Relaxed structures: HfTeF2

Biaxial strain was applied to HfTeF2 in the (001) plane. Positive strain is tensile. Indices refer to the conventional cell of the ordered crystal (P4/mmm). The atoms and the rest of the lattice relaxed, so that the only stress is the imposed one.

HfTeF2 (P4/mmm), relaxed in WC (Quantum ESPRESSO):
{"group": "P4/mmm", "cell": {"a": 4.122, "c": 5.509}, "sites": [["F", "2e", 0, 0.5, 0.5], ["Hf", "1d", 0.5, 0.5, 0.5], ["Te", "1c", 0.5, 0.5, 0]]}

HfTeF2 (P4/mmm), relaxed in MS2 (GPAW):
{"group": "P4/mmm", "cell": {"a": 4.139, "c": 5.477}, "sites": [["F", "2e", 0, 0.5, 0.5], ["Hf", "1d", 0.5, 0.5, 0.5], ["Te", "1c", 0.5, 0.5, 0]]}

HfTeF2 (P4/mmm), relaxed in TPSS (VASP):
{"group": "P4/mmm", "cell": {"a": 4.145, "c": 5.509}, "sites": [["F", "2e", 0, 0.5, 0.5], ["Hf", "1d", 0.5, 0.5, 0.5], ["Te", "1c", 0.5, 0.5, 0]]}

HfTeF2 (P4/mmm), relaxed in RPBE (SIESTA):
{"group": "P4/mmm", "cell": {"a": 4.221, "c": 5.562}, "sites": [["F", "2e", 0, 0.5, 0.5], ["Hf", "1d", 0.5, 0.5, 0.5], ["Te", "1c", 0.5, 0.5, 0]]}

HfTeF2 (P4/mmm), -2% biaxial strain in the (001) plane, relaxed in PBEsol (VASP):
{"group": "P4/mmm", "cell": {"a": 4.022, "c": 5.485}, "sites": [["F", "2e", 0, 0.5, 0.5], ["Hf", "1d", 0.5, 0.5, 0.5], ["Te", "1c", 0.5, 0.5, 0]]}

HfTeF2 (P4/mmm), -2% biaxial strain in the (001) plane, relaxed in TPSS (VASP):
{"group": "P4/mmm", "cell": {"a": 4.062, "c": 5.519}, "sites": [["F", "2e", 0, 0.5, 0.5], ["Hf", "1d", 0.5, 0.5, 0.5], ["Te", "1c", 0.5, 0.5, 0]]}

HfTeF2 (P4/mmm), -1% biaxial strain in the (001) plane, relaxed in PBEsol (VASP) (doubtful):
{"group": "P4/mmm", "cell": {"a": 4.063, "c": 5.478}, "sites": [["F", "2e", 0, 0.5, 0.5], ["Hf", "1d", 0.5, 0.5, 0.5], ["Te", "1c", 0.5, 0.5, 0]]}

HfTeF2 (P4/mmm), -1% biaxial strain in the (001) plane, relaxed in TPSS (VASP):
{"group": "P4/mmm", "cell": {"a": 4.104, "c": 5.514}, "sites": [["F", "2e", 0, 0.5, 0.5], ["Hf", "1d", 0.5, 0.5, 0.5], ["Te", "1c", 0.5, 0.5, 0]]}

HfTeF2 (P4/mmm), +1% biaxial strain in the (001) plane, relaxed in PBEsol (VASP):
{"group": "P4/mmm", "cell": {"a": 4.145, "c": 5.467}, "sites": [["F", "2e", 0, 0.5, 0.5], ["Hf", "1d", 0.5, 0.5, 0.5], ["Te", "1c", 0.5, 0.5, 0]]}

HfTeF2 (P4/mmm), +1% biaxial strain in the (001) plane, relaxed in TPSS (VASP):
{"group": "P4/mmm", "cell": {"a": 4.187, "c": 5.505}, "sites": [["F", "2e", 0, 0.5, 0.5], ["Hf", "1d", 0.5, 0.5, 0.5], ["Te", "1c", 0.5, 0.5, 0]]}

HfTeF2 (P4/mmm), +2% biaxial strain in the (001) plane, relaxed in PBEsol (VASP) (doubtful):
{"group": "P4/mmm", "cell": {"a": 4.186, "c": 5.463}, "sites": [["F", "2e", 0, 0.5, 0.5], ["Hf", "1d", 0.5, 0.5, 0.5], ["Te", "1c", 0.5, 0.5, 0]]}

HfTeF2 (P4/mmm), +2% biaxial strain in the (001) plane, relaxed in WC (Quantum ESPRESSO):
{"group": "P4/mmm", "cell": {"a": 4.205, "c": 5.499}, "sites": [["F", "2e", 0, 0.5, 0.5], ["Hf", "1d", 0.5, 0.5, 0.5], ["Te", "1c", 0.5, 0.5, 0]]}

HfTeF2 (P4/mmm), +2% biaxial strain in the (001) plane, relaxed in TPSS (VASP):
{"group": "P4/mmm", "cell": {"a": 4.228, "c": 5.5}, "sites": [["F", "2e", 0, 0.5, 0.5], ["Hf", "1d", 0.5, 0.5, 0.5], ["Te", "1c", 0.5, 0.5, 0]]}

HfTeF2 (P4/mmm), +2% biaxial strain in the (001) plane, relaxed in RPBE (SIESTA):
{"group": "P4/mmm", "cell": {"a": 4.306, "c": 5.552}, "sites": [["F", "2e", 0, 0.5, 0.5], ["Hf", "1d", 0.5, 0.5, 0.5], ["Te", "1c", 0.5, 0.5, 0]]}

HfTeF2 (P4/mmm), +2% biaxial strain in the (001) plane, other dimensions held, relaxed in PBEsol (VASP) (doubtful):
{"group": "P4/mmm", "cell": {"a": 4.186, "c": 5.472}, "sites": [["F", "2e", 0, 0.5, 0.5], ["Hf", "1d", 0.5, 0.5, 0.5], ["Te", "1c", 0.5, 0.5, 0]]}

HfTeF2 (P4/mmm), +2% biaxial strain in the (001) plane, other dimensions held, relaxed in TPSS (VASP):
{"group": "P4/mmm", "cell": {"a": 4.228, "c": 5.509}, "sites": [["F", "2e", 0, 0.5, 0.5], ["Hf", "1d", 0.5, 0.5, 0.5], ["Te", "1c", 0.5, 0.5, 0]]}
